Relaxed crystal structures

Cu2Zn3(AsO4)4 (P1), relaxed in r2SCAN+U:
{"group": "P1", "cell": {"a": 5.307, "b": 6.88, "c": 9.25, "alpha": 81.37, "beta": 79.67, "gamma": 69.65}, "sites": [["Cu", "1a", 0, 0, 0], ["Cu", "1a", 0.519, -0.0021, 0.5129], ["Zn", "1a", 0.3647, 0.3497, 0.8597], ["Zn", "1a", 0.633, 0.6849, 0.1658], ["Zn", "1a", 0.9027, 0.3098, 0.3747], ["As", "1a", 0.0758, 0.7767, 0.3211], ["As", "1a", 0.4948, 0.2264, 0.1889], ["As", "1a", 0.546, 0.7833, 0.832], ["As", "1a", 0.9851, 0.2226, 0.6898], ["O", "1a", 0.1465, 0.3839, 0.7066], ["O", "1a", 0.1994, 0.9953, 0.6172], ["O", "1a", 0.2052, 0.8553, 0.1431], ["O", "1a", 0.2675, 0.3492, 0.0767], ["O", "1a", 0.3778, 0.6871, 0.3778], ["O", "1a", 0.3226, 0.1693, 0.3578], ["O", "1a", 0.3113, 0.021, 0.8888], ["O", "1a", 0.3727, 0.6309, 0.8205], ["O", "1a", 0.7014, 0.36, 0.2039], ["O", "1a", 0.6929, 0.9898, 0.128], ["O", "1a", 0.7056, 0.8607, 0.6656], ["O", "1a", 0.7478, 0.3285, 0.5776], ["O", "1a", 0.7702, 0.6897, 0.9526], ["O", "1a", 0.7957, 0.1624, 0.8537], ["O", "1a", 0.8495, -0.0062, 0.3978], ["O", "1a", 0.9176, 0.6079, 0.3088]]}

Cu2Zn3Sb4O16 (P1), relaxed in r2SCAN+U:
{"group": "P1", "cell": {"a": 5.17, "b": 7.309, "c": 9.922, "alpha": 85.6, "beta": 88.73, "gamma": 56.93}, "sites": [["Cu", "1a", 0, 0, 0], ["Cu", "1a", 0.5155, 0.0241, 0.5123], ["Zn", "1a", 0.2666, 0.4408, 0.8953], ["Zn", "1a", 0.7675, 0.6077, 0.1085], ["Zn", "1a", 0.7875, 0.4273, 0.4131], ["Sb", "1a", 0.1219, 0.8181, 0.2898], ["Sb", "1a", 0.4313, 0.2695, 0.2362], ["Sb", "1a", 0.612, 0.7754, 0.7756], ["Sb", "1a", 0.8892, 0.2541, 0.7328], ["O", "1a", 0.0329, 0.4484, 0.7331], ["O", "1a", 0.2649, 0.9978, 0.6332], ["O", "1a", 0.3221, 0.8382, 0.1233], ["O", "1a", 0.1878, 0.3412, 0.0762], ["O", "1a", 0.4522, 0.737, 0.4062], ["O", "1a", 0.2214, 0.1917, 0.3749], ["O", "1a", 0.2361, 0.0274, 0.8731], ["O", "1a", 0.4977, 0.5669, 0.8125], ["O", "1a", 0.6564, 0.4078, 0.2238], ["O", "1a", 0.7694, 0.9987, 0.1462], ["O", "1a", 0.8073, 0.8689, 0.6426], ["O", "1a", 0.6573, 0.3361, 0.5729], ["O", "1a", 0.8561, 0.7209, 0.9351], ["O", "1a", 0.6883, 0.1666, 0.8729], ["O", "1a", 0.7736, 0.0472, 0.3888], ["O", "1a", 1.0509, 0.5856, 0.2833]]}

Cu2Cd3(PO4)4 (P1), relaxed in r2SCAN+U:
{"group": "P1", "cell": {"a": 5.605, "b": 6.82, "c": 9.242, "alpha": 82.67, "beta": 73.28, "gamma": 73.42}, "sites": [["Cu", "1a", 0, 0, 0], ["Cu", "1a", 0.4993, -0.015, 0.5114], ["Cd", "1a", 0.4198, 0.3302, 0.8414], ["Cd", "1a", 0.5781, 0.6775, 0.1562], ["Cd", "1a", 0.9298, 0.301, 0.363], ["P", "1a", 0.0109, 0.7796, 0.3138], ["P", "1a", 0.5093, 0.2044, 0.1928], ["P", "1a", 0.5002, 0.79, 0.8256], ["P", "1a", 1.0154, 0.2056, 0.6894], ["O", "1a", 0.1979, 0.3334, 0.6807], ["O", "1a", 0.1717, 0.9936, 0.6203], ["O", "1a", 0.1435, 0.8543, 0.1486], ["O", "1a", 0.3049, 0.3172, 0.1126], ["O", "1a", 0.245, 0.6741, 0.3699], ["O", "1a", 0.3583, 0.1419, 0.355], ["O", "1a", 0.3265, 0.0069, 0.8907], ["O", "1a", 0.3156, 0.6606, 0.8411], ["O", "1a", 0.6953, 0.33, 0.1953], ["O", "1a", 0.6748, 0.9975, 0.1189], ["O", "1a", 0.6443, 0.8451, 0.6611], ["O", "1a", 0.7977, 0.3066, 0.613], ["O", "1a", 0.7055, 0.6994, 0.9096], ["O", "1a", 0.8533, 0.16, 0.8549], ["O", "1a", 0.8347, -0.0209, 0.3944], ["O", "1a", 0.8371, 0.642, 0.3141]]}

Cu2Zn3(PO4)4 (P1), relaxed in r2SCAN+U:
{"group": "P1", "cell": {"a": 5.215, "b": 6.6, "c": 8.974, "alpha": 82.03, "beta": 78.65, "gamma": 71.46}, "sites": [["Cu", "1a", 0, 0, 0], ["Cu", "1a", 0.5169, -0.0107, 0.5148], ["Zn", "1a", 0.3829, 0.3428, 0.8561], ["Zn", "1a", 0.615, 0.6807, 0.1682], ["Zn", "1a", 0.9183, 0.2993, 0.3699], ["P", "1a", 0.0632, 0.7722, 0.3197], ["P", "1a", 0.4986, 0.2207, 0.1879], ["P", "1a", 0.535, 0.7839, 0.8367], ["P", "1a", 0.9908, 0.2222, 0.6864], ["O", "1a", 0.1629, 0.3611, 0.7018], ["O", "1a", 0.1776, 1.0062, 0.6215], ["O", "1a", 0.1852, 0.8501, 0.1527], ["O", "1a", 0.2949, 0.3401, 0.0846], ["O", "1a", 0.3306, 0.6763, 0.3792], ["O", "1a", 0.3375, 0.1666, 0.3475], ["O", "1a", 0.3329, 0.0071, 0.893], ["O", "1a", 0.3627, 0.6427, 0.8297], ["O", "1a", 0.6955, 0.3457, 0.2032], ["O", "1a", 0.6753, 0.9996, 0.1278], ["O", "1a", 0.6872, 0.8486, 0.679], ["O", "1a", 0.7751, 0.3269, 0.5844], ["O", "1a", 0.7434, 0.69, 0.9444], ["O", "1a", 0.8166, 0.1684, 0.844], ["O", "1a", 0.8654, -0.0269, 0.398], ["O", "1a", 0.9009, 0.6187, 0.3107]]}

Cu2Zn3(PO4)4 (P1), no spin, relaxed in r2SCAN+U:
{"group": "P1", "cell": {"a": 5.216, "b": 6.607, "c": 8.958, "alpha": 81.98, "beta": 78.5, "gamma": 71.34}, "sites": [["Cu", "1a", 0, 0, 0], ["Cu", "1a", 0.5159, -0.0094, 0.5154], ["Zn", "1a", 0.382, 0.3447, 0.8561], ["Zn", "1a", 0.614, 0.6814, 0.1676], ["Zn", "1a", 0.9166, 0.3009, 0.37], ["P", "1a", 0.0616, 0.7721, 0.3204], ["P", "1a", 0.4983, 0.2209, 0.1885], ["P", "1a", 0.5353, 0.7846, 0.8365], ["P", "1a", 0.9917, 0.2232, 0.6865], ["O", "1a", 0.1627, 0.3621, 0.702], ["O", "1a", 0.1784, 1.0065, 0.6214], ["O", "1a", 0.1847, 0.8503, 0.1533], ["O", "1a", 0.2931, 0.3403, 0.086], ["O", "1a", 0.3281, 0.6753, 0.3804], ["O", "1a", 0.3371, 0.1667, 0.3489], ["O", "1a", 0.333, 0.0079, 0.8931], ["O", "1a", 0.3631, 0.6436, 0.8304], ["O", "1a", 0.6949, 0.346, 0.2032], ["O", "1a", 0.6747, 1, 0.1282], ["O", "1a", 0.6873, 0.8496, 0.6777], ["O", "1a", 0.7753, 0.3279, 0.5848], ["O", "1a", 0.745, 0.6918, 0.9436], ["O", "1a", 0.8167, 0.1686, 0.8442], ["O", "1a", 0.8633, -0.0259, 0.3985], ["O", "1a", 0.898, 0.62, 0.3111]]}

Cu2Cd3(AsO4)4 (P1), relaxed in r2SCAN+U:
{"group": "P1", "cell": {"a": 5.745, "b": 7.077, "c": 9.442, "alpha": 82.7, "beta": 73.59, "gamma": 71.33}, "sites": [["Cu", "1a", 0, 0, 0], ["Cu", "1a", 0.4978, -0.0103, 0.5073], ["Cd", "1a", 0.4038, 0.3316, 0.844], ["Cd", "1a", 0.5936, 0.678, 0.151], ["Cd", "1a", 0.9068, 0.3063, 0.3704], ["As", "1a", 0.0186, 0.7787, 0.3128], ["As", "1a", 0.5053, 0.21, 0.1921], ["As", "1a", 0.5029, 0.7845, 0.8191], ["As", "1a", 1.0101, 0.2074, 0.6924], ["O", "1a", 0.1985, 0.3464, 0.6784], ["O", "1a", 0.1874, 0.9798, 0.6161], ["O", "1a", 0.1622, 0.8563, 0.137], ["O", "1a", 0.2827, 0.3282, 0.1047], ["O", "1a", 0.2823, 0.6687, 0.3661], ["O", "1a", 0.3373, 0.1486, 0.3646], ["O", "1a", 0.3087, 0.0202, 0.8868], ["O", "1a", 0.3012, 0.6543, 0.8396], ["O", "1a", 0.7066, 0.3381, 0.1923], ["O", "1a", 0.691, 0.9831, 0.1184], ["O", "1a", 0.6589, 0.8438, 0.6437], ["O", "1a", 0.767, 0.3132, 0.6137], ["O", "1a", 0.7252, 0.6861, 0.9111], ["O", "1a", 0.8329, 0.159, 0.8672], ["O", "1a", 0.8174, -0.0017, 0.3928], ["O", "1a", 0.8345, 0.6348, 0.3156]]}

Ca3Cu2(AsO4)4 (P1), relaxed in r2SCAN+U:
{"group": "P1", "cell": {"a": 5.926, "b": 7.189, "c": 9.601, "alpha": 82.18, "beta": 71.07, "gamma": 71.55}, "sites": [["Cu", "1a", 0, 0, 0], ["Cu", "1a", 0.4941, -0.0113, 0.507], ["Ca", "1a", 0.4163, 0.3233, 0.8397], ["Ca", "1a", 0.5824, 0.6847, 0.1509], ["Ca", "1a", 0.9159, 0.3045, 0.3636], ["As", "1a", -0.001, 0.7807, 0.31], ["As", "1a", 0.508, 0.2079, 0.1966], ["As", "1a", 0.4913, 0.7824, 0.8148], ["As", "1a", 0.0201, 0.2041, 0.6933], ["O", "1a", 0.2152, 0.3317, 0.6753], ["O", "1a", 0.1885, 0.9767, 0.6197], ["O", "1a", 0.1519, 0.856, 0.1342], ["O", "1a", 0.2839, 0.3168, 0.1184], ["O", "1a", 0.2492, 0.6688, 0.3622], ["O", "1a", 0.3414, 0.1408, 0.3689], ["O", "1a", 0.3064, 0.0152, 0.8853], ["O", "1a", 0.2987, 0.6502, 0.8375], ["O", "1a", 0.6941, 0.3415, 0.1948], ["O", "1a", 0.6911, 0.9862, 0.1188], ["O", "1a", 0.6475, 0.8448, 0.6386], ["O", "1a", 0.7849, 0.3069, 0.62], ["O", "1a", 0.7024, 0.6865, 0.9032], ["O", "1a", 0.8441, 0.1595, 0.8714], ["O", "1a", 0.8088, 0.0003, 0.3887], ["O", "1a", 0.8192, 0.6411, 0.3124]]}

Cu2Mg3(AsO4)4 (P1), relaxed in r2SCAN+U:
{"group": "P1", "cell": {"a": 5.333, "b": 6.783, "c": 9.342, "alpha": 80.57, "beta": 78.46, "gamma": 69.25}, "sites": [["Cu", "1a", 0, 0, 0], ["Cu", "1a", 0.513, 0.0046, 0.5121], ["Mg", "1a", 0.3584, 0.344, 0.8583], ["Mg", "1a", 0.6315, 0.6925, 0.1646], ["Mg", "1a", 0.8917, 0.3112, 0.3738], ["As", "1a", 0.0697, 0.7793, 0.3213], ["As", "1a", 0.4867, 0.2316, 0.1887], ["As", "1a", 0.5526, 0.7842, 0.83], ["As", "1a", 0.975, 0.2276, 0.6899], ["O", "1a", 0.13, 0.3921, 0.7065], ["O", "1a", 0.1965, 0.9963, 0.6187], ["O", "1a", 0.2042, 0.8559, 0.1427], ["O", "1a", 0.2589, 0.346, 0.0788], ["O", "1a", 0.3676, 0.6906, 0.3777], ["O", "1a", 0.3156, 0.1724, 0.3585], ["O", "1a", 0.3105, 0.0255, 0.8871], ["O", "1a", 0.3885, 0.6235, 0.8249], ["O", "1a", 0.6855, 0.3702, 0.2019], ["O", "1a", 0.6919, 0.9898, 0.1307], ["O", "1a", 0.7025, 0.8688, 0.6616], ["O", "1a", 0.7375, 0.3266, 0.5815], ["O", "1a", 0.7736, 0.6972, 0.9479], ["O", "1a", 0.7931, 0.1596, 0.8563], ["O", "1a", 0.8438, 0.004, 0.3941], ["O", "1a", 0.9095, 0.6108, 0.3118]]}
